Relaxed crystal structures

HoMoO4Cl (C2/m), relaxed in r2SCAN:
{"group": "C2/m", "cell": {"a": 10.188, "b": 7.19, "c": 6.8, "beta": 107.35}, "sites": [["Ho", "4i", 0.2229, 0, 0.1104], ["Mo", "4i", 0.3625, 0, 0.7314], ["O", "4i", 0.2955, 0, 0.4644], ["O", "4i", 0.4576, 0, 0.1995], ["O", "8j", 0.2003, 0.3098, 0.1533], ["Cl", "4i", 0.0091, 0, 0.764]]}

LuWO4Cl (P4/nmm), relaxed in r2SCAN:
{"group": "P4/nmm", "origin": 2, "cell": {"a": 7.21, "c": 5.284}, "sites": [["Lu", "2c", 0.25, 0.25, 0.243], ["W", "2a", 0.75, 0.25, 0], ["O", "8i", 0.25, 0.5495, 0.195], ["Cl", "2c", 0.25, 0.25, 0.7263]]}

ScWO4Cl (P4/nmm), relaxed in r2SCAN:
{"group": "P4/nmm", "origin": 2, "cell": {"a": 6.992, "c": 5.139}, "sites": [["Sc", "2c", 0.25, 0.25, 0.2435], ["W", "2a", 0.75, 0.25, 0], ["O", "8i", 0.25, 0.5436, 0.2009], ["Cl", "2c", 0.25, 0.25, 0.7212]]}

HoWO4Br (P-1), relaxed in r2SCAN:
{"group": "P-1", "cell": {"a": 5.998, "b": 7.201, "c": 6.956, "alpha": 94.11, "beta": 102.62, "gamma": 120.19}, "sites": [["Ho", "2i", 0.4629, 0.212, 0.138], ["W", "2i", 0.7395, 0.3543, 0.7367], ["O", "2i", 0.6163, 0.2552, 0.4731], ["O", "2i", 0.9039, 0.4781, 0.1927], ["O", "2i", 0.3891, 0.4854, 0.1943], ["O", "2i", 0.3819, 0.8665, 0.1272], ["Br", "2i", 0.035, 0.0192, 0.7575]]}

LuWO4Br (P4/nmm), relaxed in r2SCAN:
{"group": "P4/nmm", "origin": 2, "cell": {"a": 7.193, "c": 5.635}, "sites": [["Lu", "2c", 0.25, 0.25, 0.2355], ["W", "2a", 0.75, 0.25, 0], ["O", "8i", 0.25, 0.5489, 0.1826], ["Br", "2c", 0.25, 0.25, 0.7138]]}

HoWO4Cl (P4/nmm), relaxed in r2SCAN:
{"group": "P4/nmm", "origin": 2, "cell": {"a": 7.269, "c": 5.363}, "sites": [["Ho", "2c", 0.25, 0.25, 0.2446], ["W", "2a", 0.75, 0.25, 0], ["O", "8i", 0.25, 0.5512, 0.1922], ["Cl", "2c", 0.25, 0.25, 0.7291]]}
